Relaxed structures: Fm-3m SrF2(110) on R3m BaTiO3(11-20)

1 cell of SrF2(110) on 1 of BaTiO3(11-20), with [1-10] along [1-10-1]; the film is strained by −1.8% and −2.1% in the plane and +1.8% along its normal. The learned potential PET-MAD placed the film on the substrate, for up to three pairs of terminations. DFT then relaxed up to 6 Å on each side of the interface, with the rest of the substrate held and the rest of the film rigid, and the same atoms of each slab alone.

The strained slab of Fm-3m SrF2(110) alone (18 F and 9 Sr atoms), relaxed in r2SCAN+rVV10:
27
Lattice="4.0016 0 0 0.0153 5.6645 0 0 0 30.24" pbc="T T F"
F 3.945 1.722 6.821
F 3.946 4.45 6.826
Sr 1.944 3.088 6.958
Sr 3.935 0.257 8.83
F 1.938 1.693 8.914
F 1.95 4.487 8.912
F 3.943 1.653 10.956
Sr 1.946 3.091 10.986
F 3.948 4.533 10.955
Sr 3.937 0.261 13.042
F 1.938 1.696 13.042
F 1.95 4.49 13.043
F 3.943 1.657 15.12
Sr 1.944 3.093 15.12
F 3.947 4.528 15.12
Sr 3.937 0.261 17.197
F 1.938 1.696 17.197
F 1.95 4.49 17.197
F 3.943 1.652 19.285
Sr 1.944 3.092 19.253
F 3.947 4.531 19.284
F 1.939 1.695 21.328
F 1.95 4.489 21.327
Sr 3.936 0.26 21.409
Sr 1.945 3.091 23.281
F 3.946 1.727 23.42
F 3.947 4.454 23.413
